Relaxed structures from a DFT study of an adlayer of iPr-dad on Ni-terminated δ-Ni2Si(100) (axes b < a < c)

They can include metastable forms and reference structures, such as a clean host or a free molecule. Learned potentials proposed many of the starting structures, and made any amorphous part.

A slab (C16H32N4Ni72Si36), relaxed in rev-vdW-DF2 with the first 48 atoms held:
160
Lattice="13.1821 0 0 -5.6624 11.904 0 0 0 27.5" pbc="T T F"
Ni -0.02 1.707 6
Ni 10.021 3.691 6
Ni 6.881 5.675 6
Ni 3.74 7.659 6
Ni 0.599 9.643 6
Ni -2.542 11.627 6
Ni 4.464 1.849 6.646
Ni 1.323 3.833 6.646
Ni -1.818 5.817 6.646
Ni 8.223 7.801 6.646
Ni 5.083 9.785 6.646
Ni 1.942 11.769 6.646
Si 8.826 1.8 6.872
Si 5.686 3.784 6.872
Si 2.545 5.768 6.872
Si -0.596 7.752 6.872
Si -3.737 9.736 6.872
Si 6.305 11.72 6.872
Si 2.235 1.8 7.232
Si -0.905 3.784 7.232
Si 9.136 5.768 7.232
Si 5.995 7.752 7.232
Si 2.854 9.736 7.232
Si -0.286 11.72 7.232
Ni 11.055 1.849 7.459
Ni 7.914 3.833 7.459
Ni 4.773 5.817 7.459
Ni 1.632 7.801 7.459
Ni -1.508 9.785 7.459
Ni -4.649 11.769 7.459
Ni 6.571 1.707 8.104
Ni 3.43 3.691 8.104
Ni 0.289 5.675 8.104
Ni -2.851 7.659 8.104
Ni 7.19 9.643 8.104
Ni 4.049 11.627 8.104
Ni 3.47 0.277 8.508
Ni 0.33 2.261 8.508
Ni 10.371 4.245 8.508
Ni 7.23 6.229 8.508
Ni 4.09 8.213 8.508
Ni 0.949 10.197 8.508
Ni 12.169 0.135 9.154
Ni 9.028 2.119 9.154
Ni 5.887 4.103 9.154
Ni 2.747 6.087 9.154
Ni -0.394 8.071 9.154
Ni -3.535 10.055 9.154
Si 1.517 4.138 9.226
Si 5.279 10.088 9.249
Si 7.802 0.181 9.334
Si -1.615 6.137 9.342
Si 4.664 2.166 9.351
Si 8.418 8.124 9.368
Si 1.192 0.136 9.778
Si 11.23 2.13 9.772
Si 8.093 4.118 9.796
Si 4.954 6.096 9.776
Si 1.807 8.082 9.779
Si -1.333 10.067 9.804
Ni 5.555 0.105 9.912
Ni 2.416 2.082 9.905
Ni -0.725 4.07 9.9
Ni 9.321 6.064 9.895
Ni 6.171 8.033 9.93
Ni 3.035 10.02 9.907
Ni 10.017 0.229 10.536
Ni 6.888 2.217 10.528
Ni 3.768 4.184 10.549
Ni 0.593 6.188 10.545
Ni -2.537 8.168 10.534
Ni 7.518 10.129 10.562
Ni 0.009 1.745 11.085
Ni 10.07 3.739 11.059
Ni 6.911 5.739 11.055
Ni 3.774 7.703 11.1
Ni 0.641 9.689 11.067
Ni -2.523 11.687 11.067
Ni 1.34 3.859 11.418
Ni 5.097 9.803 11.451
Ni 4.377 1.841 11.583
Ni -1.775 5.744 11.571
Ni 8.13 7.796 11.608
Ni 1.958 11.705 11.556
Si 2.533 5.739 12.083
Si 6.28 11.683 12.101
Si 8.749 1.734 12.218
Ni 10.996 1.802 12.216
Si 5.641 3.677 12.246
Ni 7.893 3.81 12.217
Ni 4.77 5.745 12.228
Si 9.15 5.749 12.172
Ni 1.574 7.753 12.226
Ni -1.535 9.756 12.23
Ni -4.668 11.689 12.229
Si -0.299 11.711 12.213
Si 2.078 1.81 12.26
Si -0.826 3.647 12.252
Si -0.666 7.674 12.257
Si 5.843 7.765 12.342
Si -3.786 9.624 12.291
Si 2.911 9.613 12.257
Ni 6.535 1.651 12.865
Ni -2.88 7.592 12.869
Ni 4.047 11.615 12.932
Ni 3.373 3.701 12.958
Ni 0.325 5.629 12.958
Ni 7.121 9.643 13.009
N 2.33 2.397 14.042
N -0.416 4.127 14.036
N 3.284 10.143 14.038
N 6.014 8.395 14.141
H 1.23 10.345 14.232
H 3.332 0.6 14.307
H 10.711 4.265 14.279
H 7.288 5.792 14.34
C 2.102 3.695 14.522
C 0.85 4.481 14.524
C 5.805 9.747 14.504
C 4.543 10.518 14.519
H 8.441 7.094 14.741
C 2.086 10.325 14.928
C 2.947 1.393 14.972
C -1.598 4.256 14.955
H 4.811 6.073 14.955
H 7.889 0.589 15.065
H -1.504 6.422 15.134
C 7.538 6.563 15.084
H 1.024 0.407 15.192
H 11.506 2.096 15.173
H 4.87 2.393 15.151
H 1.947 8.174 15.203
C 6.389 7.522 15.313
H 2.692 3.934 15.416
H 0.805 5.111 15.421
H 6.396 10.026 15.392
H 4.497 11.159 15.409
C 5.121 6.779 15.746
C 2.071 11.622 15.725
C 1.828 0.805 15.831
C 4.114 1.918 15.798
C 11.519 2.993 15.812
C -1.632 5.536 15.779
C 1.949 9.09 15.815
H 4.292 7.476 15.926
H 7.768 6.054 16.034
H 6.683 8.221 16.117
H 1.084 11.727 16.2
H 4.588 1.069 16.312
H -2.613 5.612 16.27
H 10.6 3 16.419
H 0.997 9.136 16.368
H -3.441 11.886 16.447
H 1.404 1.57 16.501
H -0.797 2.933 16.491
H 2.771 9.035 16.547
H 2.825 11.64 16.527
H 3.801 2.635 16.573
H -0.866 5.555 16.57
H 5.315 6.211 16.669

A slab (C24H48N6Ni72Si36), relaxed in rev-vdW-DF2 with the first 48 atoms held:
186
Lattice="13.1821 0 0 -5.6624 11.904 0 0 0 27.5" pbc="T T F"
Ni -0.02 1.707 6
Ni 10.021 3.691 6
Ni 6.881 5.675 6
Ni 3.74 7.659 6
Ni 0.599 9.643 6
Ni -2.542 11.627 6
Ni 4.464 1.849 6.646
Ni 1.323 3.833 6.646
Ni -1.818 5.817 6.646
Ni 8.223 7.801 6.646
Ni 5.083 9.785 6.646
Ni 1.942 11.769 6.646
Si 8.826 1.8 6.872
Si 5.686 3.784 6.872
Si 2.545 5.768 6.872
Si -0.596 7.752 6.872
Si -3.737 9.736 6.872
Si 6.305 11.72 6.872
Si 2.235 1.8 7.232
Si -0.905 3.784 7.232
Si 9.136 5.768 7.232
Si 5.995 7.752 7.232
Si 2.854 9.736 7.232
Si -0.286 11.72 7.232
Ni 11.055 1.849 7.459
Ni 7.914 3.833 7.459
Ni 4.773 5.817 7.459
Ni 1.632 7.801 7.459
Ni -1.508 9.785 7.459
Ni -4.649 11.769 7.459
Ni 6.571 1.707 8.104
Ni 3.43 3.691 8.104
Ni 0.289 5.675 8.104
Ni -2.851 7.659 8.104
Ni 7.19 9.643 8.104
Ni 4.049 11.627 8.104
Ni 3.47 0.277 8.508
Ni 0.33 2.261 8.508
Ni 10.371 4.245 8.508
Ni 7.23 6.229 8.508
Ni 4.09 8.213 8.508
Ni 0.949 10.197 8.508
Ni 12.169 0.135 9.154
Ni 9.028 2.119 9.154
Ni 5.887 4.103 9.154
Ni 2.747 6.087 9.154
Ni -0.394 8.071 9.154
Ni -3.535 10.055 9.154
Si 1.507 4.136 9.223
Si 5.278 10.08 9.223
Si 7.802 0.171 9.306
Si 4.656 2.159 9.307
Si -1.638 6.132 9.427
Si 8.429 8.098 9.433
Si 8.113 4.149 9.736
Si 1.192 0.148 9.767
Si 11.245 2.148 9.766
Si 4.961 6.117 9.769
Si 1.815 8.082 9.767
Si -1.329 10.07 9.777
Ni 5.556 0.1 9.9
Ni 2.416 2.088 9.906
Ni -0.724 4.078 9.943
Ni 6.183 8.039 9.95
Ni 3.038 10.02 9.907
Ni 9.314 6.048 10.057
Ni 10.033 0.25 10.512
Ni 6.888 2.21 10.474
Ni 3.771 4.212 10.517
Ni 0.587 6.193 10.554
Ni -2.547 8.152 10.571
Ni 7.536 10.127 10.552
Ni 0.656 9.686 11.05
Ni 0.039 1.782 11.093
Ni 10.089 3.753 11.058
Ni 6.906 5.763 11.057
Ni 3.785 7.739 11.099
Ni -2.522 11.697 11.05
Ni 1.381 3.88 11.427
Ni 5.1 9.85 11.426
Ni 4.39 1.832 11.534
Ni 1.956 11.693 11.531
Ni -1.835 5.714 11.703
Ni 8.146 7.735 11.715
Si 8.78 1.749 12.005
Si 5.658 3.721 12.012
Ni 7.909 3.826 12.047
Si 6.297 11.723 12.043
Si 2.556 5.759 12.071
Si -0.643 7.678 12.063
Si -3.779 9.652 12.108
Ni 11.032 1.842 12.217
Ni 4.783 5.797 12.233
Ni 1.597 7.777 12.236
Ni -1.508 9.781 12.172
Ni -4.651 11.725 12.23
Si -0.285 11.721 12.203
Si 2.118 1.826 12.288
Si -0.761 3.671 12.337
Si 2.931 9.639 12.291
Si 5.84 7.834 12.355
Si 9.121 5.727 12.696
Ni 6.551 1.674 12.777
Ni 3.482 3.702 12.89
Ni 4.034 11.678 12.88
Ni 0.36 5.661 12.975
Ni -2.831 7.662 12.957
Ni 7.151 9.707 12.966
H 7.755 3.598 13.953
N 2.464 2.439 14.057
N -0.195 4.086 14.105
N 5.996 8.55 14.123
N 3.349 10.215 14.056
H -1.463 9.534 14.352
H 3.238 0.555 14.453
C 2.329 3.776 14.471
C 1.082 4.565 14.459
N 8.865 5.291 14.515
C 5.864 9.91 14.46
H 1.331 10.019 14.499
C 4.611 10.688 14.461
H 7.53 0.561 14.708
H 11.706 1.791 14.716
H 5.135 2.164 14.726
H 11.019 4.181 14.778
H 6.959 6.825 14.768
N -2.626 7.865 14.775
C 8.077 4.079 14.908
H 4.467 6.53 14.943
C 3.097 1.487 15.028
H 9.582 2.516 14.958
H 6.051 4.852 14.985
C 2.231 10.351 15.046
C -1.19 3.904 15.207
C 6.346 7.611 15.23
H 2.944 4.032 15.345
H 1.071 5.233 15.33
C -1.838 9.018 15.263
H 6.479 10.211 15.317
H 4.573 11.36 15.331
H -3.521 10.378 15.38
H 0.05 7.966 15.455
C 4.445 1.938 15.56
C 12.019 2.417 15.57
C 8.9 3.036 15.646
C 9.313 5.944 15.612
C 2.004 11.764 15.552
C 6.802 4.418 15.66
C 5.026 7.037 15.748
C -3.111 7.09 15.744
H 1.227 0.709 15.832
H -0.143 2.135 15.842
H 2.47 8.36 15.9
H 8.01 8.786 16.012
C -2.699 10.017 16.018
H 8.222 2.291 16.075
H 6.383 3.5 16.085
H 4.413 7.854 16.137
C -0.623 8.587 16.069
H 8.503 0.208 16.177
H 4.885 1.13 16.163
C 2.121 1.245 16.179
H 4.359 2.824 16.206
H -0.814 5.814 16.203
C 2.513 9.41 16.217
H 1.096 11.785 16.173
H -2.072 10.873 16.303
H 11.364 2.206 16.429
C -0.921 4.75 16.446
C 7.124 8.249 16.375
H -0.083 9.487 16.386
H 9.478 3.469 16.475
H 6.988 5.11 16.495
H 1.817 2.205 16.623
H 9.037 5.494 16.569
H 5.197 6.327 16.57
H 3.51 9.623 16.631
H -2.907 7.371 16.785
H -3.123 9.591 16.942
H 2.594 0.653 16.972
H -0.021 4.407 16.982
H -0.897 8.03 16.978
H 6.495 8.938 16.961
H 1.789 9.561 17.027
H -1.772 4.647 17.136
H 7.466 7.458 17.057

A slab (C24H48N6Ni72Si36), relaxed in rev-vdW-DF2 with the first 48 atoms held:
186
Lattice="13.1821 0 0 -5.6624 11.904 0 0 0 27.5" pbc="T T F"
Ni -0.02 1.707 6
Ni 10.021 3.691 6
Ni 6.881 5.675 6
Ni 3.74 7.659 6
Ni 0.599 9.643 6
Ni -2.542 11.627 6
Ni 4.464 1.849 6.646
Ni 1.323 3.833 6.646
Ni -1.818 5.817 6.646
Ni 8.223 7.801 6.646
Ni 5.083 9.785 6.646
Ni 1.942 11.769 6.646
Si 8.826 1.8 6.872
Si 5.686 3.784 6.872
Si 2.545 5.768 6.872
Si -0.596 7.752 6.872
Si -3.737 9.736 6.872
Si 6.305 11.72 6.872
Si 2.235 1.8 7.232
Si -0.905 3.784 7.232
Si 9.136 5.768 7.232
Si 5.995 7.752 7.232
Si 2.854 9.736 7.232
Si -0.286 11.72 7.232
Ni 11.055 1.849 7.459
Ni 7.914 3.833 7.459
Ni 4.773 5.817 7.459
Ni 1.632 7.801 7.459
Ni -1.508 9.785 7.459
Ni -4.649 11.769 7.459
Ni 6.571 1.707 8.104
Ni 3.43 3.691 8.104
Ni 0.289 5.675 8.104
Ni -2.851 7.659 8.104
Ni 7.19 9.643 8.104
Ni 4.049 11.627 8.104
Ni 3.47 0.277 8.508
Ni 0.33 2.261 8.508
Ni 10.371 4.245 8.508
Ni 7.23 6.229 8.508
Ni 4.09 8.213 8.508
Ni 0.949 10.197 8.508
Ni 12.169 0.135 9.154
Ni 9.028 2.119 9.154
Ni 5.887 4.103 9.154
Ni 2.747 6.087 9.154
Ni -0.394 8.071 9.154
Ni -3.535 10.055 9.154
Si 7.783 0.178 9.276
Si 1.534 4.138 9.316
Si -1.617 6.13 9.304
Si 8.437 8.133 9.338
Si 5.286 10.123 9.324
Si 4.665 2.151 9.397
Si 1.207 0.164 9.676
Si 11.264 2.112 9.805
Si 8.091 4.124 9.768
Si 4.968 6.118 9.762
Si 1.813 8.088 9.767
Si -1.358 10.078 9.787
Ni 2.42 2.073 9.945
Ni -0.716 4.063 9.882
Ni 9.319 6.057 9.889
Ni 6.212 8.105 9.877
Ni 3.037 10.035 9.883
Ni 5.541 0.083 9.978
Ni 6.862 2.242 10.536
Ni 3.777 4.16 10.538
Ni 10.021 0.224 10.583
Ni 0.612 6.162 10.575
Ni -2.555 8.116 10.561
Ni 7.617 10.315 10.773
Ni 10.072 3.753 11.033
Ni 6.938 5.797 11.013
Ni 3.818 7.757 11.017
Ni 0.647 9.722 11.047
Ni 0.081 1.518 11.161
Ni -2.752 11.626 11.155
Ni 1.274 3.749 11.533
Ni -1.795 5.787 11.528
Ni 1.94 11.81 11.486
Ni 8.242 7.855 11.578
Ni 5.068 9.84 11.554
Ni 4.461 1.687 11.656
Si 8.809 1.819 12.003
Si 2.502 5.672 12.011
Si -0.597 7.686 12.046
Si 5.989 7.741 12.124
Ni -1.55 9.737 12.113
Ni 11.06 1.825 12.204
Si 5.611 3.697 12.191
Si -0.902 3.755 12.195
Ni 7.893 3.898 12.182
Ni 4.765 5.797 12.154
Si 9.164 5.82 12.19
Ni 1.673 7.788 12.168
Si 2.849 9.777 12.197
Si 2.228 1.726 12.265
Si -3.804 9.705 12.333
Si 6.279 11.652 12.281
Si -0.192 11.583 12.451
Ni 6.656 1.794 12.906
Ni 3.393 3.66 12.878
Ni 0.31 5.594 13.018
Ni -2.781 7.645 13.012
Ni -4.678 11.739 13.041
Ni 3.931 11.674 13.042
Ni 7.067 9.54 13.078
N 0.329 11.373 14.111
H 4.88 8.292 14.343
H 10.844 2.556 14.437
H -0.387 9.48 14.415
H 0.081 2.224 14.483
H 2.518 3.79 14.458
C 6.477 0.729 14.595
N 8.998 0.431 14.769
C -0.097 6.485 14.789
H 2.532 6.569 14.809
N -2.514 7.013 14.817
H 0.3 7.516 14.799
H 2.46 1.461 14.898
H 4.033 4.757 14.921
N 0.734 5.425 14.947
H 6.557 6.573 14.937
N 6.609 9.322 14.867
C 7.819 0.989 15.035
H 8.833 4.984 14.966
N -4.557 11.771 14.98
H 8.669 7.472 15.106
H 1.981 9.462 15.137
C -0.015 10.306 15.055
H 5.755 1.291 15.215
C 3.006 4.483 15.206
C -1.481 6.351 15.245
C 5.471 8.432 15.263
H 10.982 0.32 15.399
C 10.381 2.393 15.427
H 9.448 2.967 15.447
C 2.107 5.714 15.386
H -2.042 10.97 15.404
C 0.483 2.136 15.502
C 1.639 1.146 15.565
C 10.094 0.915 15.671
C 9.446 6.944 15.677
C 5.965 7.066 15.722
H 7.83 1.812 15.769
H 0.765 3.142 15.838
C 1.208 9.83 15.828
C 8.993 5.509 15.922
H 5.103 6.422 15.949
C 7.277 9.846 15.874
H 4.197 10.053 15.905
C -4.995 10.935 15.905
C -1.145 10.719 15.988
H 3.063 3.879 16.124
H -1.6 5.651 16.086
H -0.314 1.757 16.158
H 11.054 2.806 16.193
C 4.548 9.085 16.284
H 3.67 8.441 16.434
H 1.643 10.648 16.422
H 9.728 4.947 16.514
H 8.047 5.498 16.478
H 0.931 9.023 16.523
H 6.571 7.153 16.636
H -0.846 11.591 16.59
H -1.391 9.901 16.683
H -3.199 8.735 16.791
C 2.055 6.087 16.874
H 7.048 9.477 16.882
H -4.712 11.159 16.938
C 2.176 1.103 17.002
H 1.467 7.001 17.037
C -3.493 7.695 16.987
H 2.838 0.252 17.196
C 9.788 0.673 17.157
H 2.759 2.021 17.167
H 3.068 6.25 17.273
H 5.025 9.23 17.266
H 3.777 11.553 17.343
H 1.586 5.269 17.444
H 9.022 1.369 17.532
H -2.7 7.209 17.577
H 8.772 7.703 17.594
H 10.702 0.839 17.749
H 1.366 1.102 17.748

A slab (C24H48N6Ni72Si36), relaxed in rev-vdW-DF2 with the first 48 atoms held:
186
Lattice="13.1821 0 0 -5.6624 11.904 0 0 0 27.5" pbc="T T F"
Ni -0.02 1.707 6
Ni 10.021 3.691 6
Ni 6.881 5.675 6
Ni 3.74 7.659 6
Ni 0.599 9.643 6
Ni -2.542 11.627 6
Ni 4.464 1.849 6.646
Ni 1.323 3.833 6.646
Ni -1.818 5.817 6.646
Ni 8.223 7.801 6.646
Ni 5.083 9.785 6.646
Ni 1.942 11.769 6.646
Si 8.826 1.8 6.872
Si 5.686 3.784 6.872
Si 2.545 5.768 6.872
Si -0.596 7.752 6.872
Si -3.737 9.736 6.872
Si 6.305 11.72 6.872
Si 2.235 1.8 7.232
Si -0.905 3.784 7.232
Si 9.136 5.768 7.232
Si 5.995 7.752 7.232
Si 2.854 9.736 7.232
Si -0.286 11.72 7.232
Ni 11.055 1.849 7.459
Ni 7.914 3.833 7.459
Ni 4.773 5.817 7.459
Ni 1.632 7.801 7.459
Ni -1.508 9.785 7.459
Ni -4.649 11.769 7.459
Ni 6.571 1.707 8.104
Ni 3.43 3.691 8.104
Ni 0.289 5.675 8.104
Ni -2.851 7.659 8.104
Ni 7.19 9.643 8.104
Ni 4.049 11.627 8.104
Ni 3.47 0.277 8.508
Ni 0.33 2.261 8.508
Ni 10.371 4.245 8.508
Ni 7.23 6.229 8.508
Ni 4.09 8.213 8.508
Ni 0.949 10.197 8.508
Ni 12.169 0.135 9.154
Ni 9.028 2.119 9.154
Ni 5.887 4.103 9.154
Ni 2.747 6.087 9.154
Ni -0.394 8.071 9.154
Ni -3.535 10.055 9.154
Si 7.783 0.178 9.275
Si 1.534 4.138 9.318
Si -1.618 6.13 9.303
Si 8.436 8.133 9.337
Si 5.285 10.123 9.324
Si 4.664 2.152 9.396
Si 1.207 0.164 9.676
Si 11.263 2.113 9.804
Si 8.091 4.124 9.768
Si 4.967 6.118 9.763
Si 1.813 8.087 9.768
Si -1.359 10.078 9.787
Ni 2.419 2.073 9.946
Ni -0.717 4.064 9.883
Ni 9.318 6.057 9.889
Ni 6.211 8.105 9.877
Ni 3.036 10.034 9.884
Ni 5.54 0.084 9.976
Ni 6.861 2.243 10.535
Ni 3.776 4.161 10.538
Ni 10.019 0.224 10.583
Ni 0.611 6.162 10.576
Ni -2.557 8.116 10.56
Ni 7.615 10.316 10.773
Ni 10.071 3.755 11.032
Ni 6.936 5.797 11.013
Ni 3.817 7.756 11.017
Ni 0.644 9.722 11.047
Ni 0.079 1.52 11.159
Ni -2.755 11.627 11.159
Ni 1.271 3.75 11.535
Ni -1.798 5.789 11.528
Ni 1.938 11.81 11.485
Ni 8.24 7.857 11.576
Ni 5.064 9.84 11.554
Ni 4.458 1.69 11.654
Si 8.807 1.821 11.999
Si 2.499 5.672 12.015
Si -0.599 7.688 12.046
Si 5.988 7.74 12.123
Ni -1.554 9.737 12.112
Ni 11.058 1.826 12.203
Si 5.609 3.698 12.195
Si -0.906 3.758 12.196
Ni 7.891 3.898 12.182
Ni 4.762 5.797 12.155
Si 9.161 5.821 12.189
Ni 1.671 7.788 12.169
Si 2.844 9.779 12.198
Si 2.226 1.727 12.267
Si -3.809 9.707 12.336
Si 6.275 11.653 12.279
Si -0.197 11.584 12.446
Ni 6.653 1.794 12.903
Ni 3.391 3.66 12.879
Ni 0.303 5.598 13.02
Ni -2.787 7.647 13.01
Ni -4.685 11.741 13.043
Ni 3.924 11.677 13.043
Ni 7.062 9.54 13.077
N 0.31 11.376 14.11
H 4.871 8.281 14.326
H 10.805 2.583 14.442
H -0.45 9.502 14.431
H 0.046 2.227 14.466
H 2.514 3.805 14.462
C 6.459 0.732 14.591
N 8.983 0.439 14.766
C -0.113 6.494 14.789
H 2.519 6.579 14.805
N -2.528 7.02 14.815
H 0.281 7.526 14.796
H 2.427 1.477 14.906
H 4.022 4.766 14.949
N 6.586 9.329 14.863
C 7.802 0.996 15.028
H 8.811 4.996 14.975
N 0.721 5.436 14.95
H 6.537 6.578 14.966
N -4.588 11.786 14.983
H 8.654 7.483 15.097
C -0.069 10.329 15.063
H 5.738 1.3 15.206
C 2.991 4.496 15.219
C -1.496 6.36 15.246
H 1.904 9.444 15.179
C 5.445 8.439 15.252
H 10.967 0.344 15.394
C 10.348 2.411 15.433
C 2.093 5.729 15.388
H -2.087 11.04 15.376
C 0.445 2.154 15.487
H 9.411 2.978 15.46
C 1.601 1.165 15.567
C 10.074 0.929 15.669
C 9.429 6.958 15.674
C 5.938 7.082 15.739
H 7.81 1.821 15.759
H 0.725 3.164 15.81
H 4.148 10.061 15.844
C 8.974 5.526 15.927
C 1.135 9.841 15.857
C 7.236 9.865 15.874
C -5.039 10.957 15.909
H 5.076 6.44 15.97
C -1.203 10.779 15.975
H -0.354 1.783 16.145
H 3.032 3.89 16.138
H -1.616 5.662 16.09
H 11.02 2.824 16.198
C 4.5 9.103 16.246
H 3.625 8.455 16.392
H 1.583 10.661 16.44
H 9.708 4.966 16.523
H 8.028 5.521 16.485
H 0.834 9.053 16.565
H -0.895 11.654 16.57
H 6.538 7.185 16.657
H -1.475 9.977 16.679
H -3.219 8.758 16.774
C 2.04 6.114 16.874
H 6.992 9.506 16.883
H -4.772 11.191 16.944
C 2.122 1.129 17.009
H 1.458 7.033 17.027
C -3.512 7.719 16.978
H 2.779 0.277 17.217
C 9.77 0.676 17.153
H 2.707 2.046 17.175
H 4.959 9.268 17.233
H 3.053 6.274 17.275
H 3.772 11.551 17.334
H 1.564 5.303 17.449
H 8.994 1.361 17.53
H -2.719 7.239 17.573
H 8.752 7.731 17.584
H 10.681 0.852 17.747
H 1.304 1.136 17.747

A slab (C24H48N6Ni72Si36), relaxed in rev-vdW-DF2 with the first 48 atoms held:
186
Lattice="13.1821 0 0 -5.6624 11.904 0 0 0 27.5" pbc="T T F"
Ni -0.02 1.707 6
Ni 10.021 3.691 6
Ni 6.881 5.675 6
Ni 3.74 7.659 6
Ni 0.599 9.643 6
Ni -2.542 11.627 6
Ni 4.464 1.849 6.646
Ni 1.323 3.833 6.646
Ni -1.818 5.817 6.646
Ni 8.223 7.801 6.646
Ni 5.083 9.785 6.646
Ni 1.942 11.769 6.646
Si 8.826 1.8 6.872
Si 5.686 3.784 6.872
Si 2.545 5.768 6.872
Si -0.596 7.752 6.872
Si -3.737 9.736 6.872
Si 6.305 11.72 6.872
Si 2.235 1.8 7.232
Si -0.905 3.784 7.232
Si 9.136 5.768 7.232
Si 5.995 7.752 7.232
Si 2.854 9.736 7.232
Si -0.286 11.72 7.232
Ni 11.055 1.849 7.459
Ni 7.914 3.833 7.459
Ni 4.773 5.817 7.459
Ni 1.632 7.801 7.459
Ni -1.508 9.785 7.459
Ni -4.649 11.769 7.459
Ni 6.571 1.707 8.104
Ni 3.43 3.691 8.104
Ni 0.289 5.675 8.104
Ni -2.851 7.659 8.104
Ni 7.19 9.643 8.104
Ni 4.049 11.627 8.104
Ni 3.47 0.277 8.508
Ni 0.33 2.261 8.508
Ni 10.371 4.245 8.508
Ni 7.23 6.229 8.508
Ni 4.09 8.213 8.508
Ni 0.949 10.197 8.508
Ni 12.169 0.135 9.154
Ni 9.028 2.119 9.154
Ni 5.887 4.103 9.154
Ni 2.747 6.087 9.154
Ni -0.394 8.071 9.154
Ni -3.535 10.055 9.154
Si 7.801 0.191 9.334
Si 4.675 2.156 9.333
Si 1.519 4.133 9.281
Si -1.619 6.131 9.321
Si 5.287 10.095 9.299
Si 8.43 8.137 9.362
Si 4.974 6.129 9.697
Si -1.322 10.083 9.703
Si 1.209 0.137 9.801
Si 11.23 2.139 9.784
Si 8.087 4.155 9.8
Si 1.802 8.13 9.771
Ni 5.56 0.094 9.924
Ni 2.434 2.091 9.909
Ni -0.71 4.071 9.907
Ni 9.342 6.102 9.912
Ni 6.187 8.036 9.928
Ni 3.04 10.039 9.891
Ni 6.903 2.221 10.507
Ni 0.58 6.25 10.536
Ni 10.021 0.231 10.581
Ni 3.895 4.213 10.602
Ni 7.501 10.124 10.6
Ni -2.501 8.299 10.715
Ni 0.019 1.75 11.049
Ni 10.069 3.8 11.039
Ni 3.757 7.672 10.992
Ni 0.471 9.606 11.119
Ni -2.485 11.523 11.093
Ni 6.695 5.676 11.185
Ni 1.355 3.78 11.511
Ni 5.053 9.755 11.513
Ni 4.421 1.796 11.562
Ni -1.754 5.811 11.567
Ni 8.186 7.757 11.6
Ni 1.93 11.685 11.561
Si 2.539 5.718 11.669
Si 8.769 1.671 12.145
Si -0.657 7.729 12.132
Si 6.265 11.684 12.074
Si 2.232 1.729 12.235
Ni 11.039 1.884 12.2
Si 5.626 3.712 12.192
Si -0.825 3.817 12.247
Ni 7.901 3.765 12.214
Si 9.08 5.719 12.174
Si 5.945 7.742 12.237
Si -3.835 9.621 12.245
Si 2.859 9.723 12.206
Si -0.294 11.645 12.219
Ni -4.662 11.722 12.224
Ni 1.626 7.791 12.378
Ni 4.561 5.886 12.675
Ni 6.532 1.641 12.826
Ni -1.586 9.745 12.819
Ni 3.381 3.628 12.978
Ni 0.542 5.683 12.967
Ni 4.139 11.579 13.026
Ni -2.891 7.492 13.051
Ni 7.055 9.69 13.066
N 1.882 6.751 14.049
H 3.863 0.158 14.206
C 3.312 6.617 14.205
H 10.261 4.989 14.374
H 3.806 7.564 14.463
C 3.984 5.478 14.745
H 1.282 9.445 14.663
N -1.822 10.034 14.695
H 8.031 0.617 14.804
H 9.614 2.584 14.757
N 3.52 4.209 14.778
N -2.516 6.986 14.821
H 6.189 7.191 14.86
N 4.328 11.822 14.877
N 6.919 9.804 14.956
H 6.219 3.623 15.137
H 0.184 7.306 15.1
H 8.345 8.272 15.061
C -1.826 11.468 15.132
H -0.562 5.101 15.172
H 4.062 2.311 15.32
C 10.499 5.567 15.279
H 4.902 5.713 15.296
C 1.27 7.353 15.28
H -3.987 11.434 15.294
H 0.327 11.533 15.327
C 8.87 0.684 15.519
C 1.627 8.82 15.5
H 2.713 8.964 15.619
C 9.232 2.151 15.694
H 8.381 5.712 15.707
C 7.541 8.662 15.705
C -1.885 9.2 15.715
C 5.357 11.665 15.693
C 4.144 3.31 15.768
C 6.449 7.6 15.846
C -2.084 7.8 15.766
C 6.436 10.743 15.755
C -3.124 11.836 15.847
H 2.428 1.025 15.877
C -1.407 4.974 15.87
C -0.562 11.772 15.929
H 8.333 2.709 15.987
H -1.547 3.892 16.013
C 5.625 3.57 16.066
H 5.142 0.931 16.189
C 9.313 5.471 16.235
H 1.448 5.459 16.349
H 5.548 8.05 16.295
H 1.136 9.174 16.421
H 9.992 2.278 16.482
C 1.596 6.532 16.528
H 6.785 6.779 16.497
H 10.975 0.331 16.631
H 5.782 4.495 16.643
H 9.229 4.457 16.638
H 6.024 2.747 16.679
H -1.787 9.635 16.718
H -1.138 5.412 16.843
H 2.64 6.688 16.843
H -1.914 7.381 16.767
H 6.855 10.768 16.766
H 2.558 10.907 16.755
C 8.421 0.076 16.851
H 2.258 3.15 16.854
H -0.514 11.199 16.868
H -3.149 11.468 16.885
C 3.323 3.33 17.063
H 9.431 6.155 17.089
C 8.115 8.969 17.092
H -4.4 9.838 17.092
H 7.498 0.574 17.181
H 0.946 6.847 17.36
H 8.701 8.098 17.411
H 9.171 0.22 17.643
H 3.415 4.307 17.562
H 3.681 2.554 17.758
H 7.328 9.122 17.847
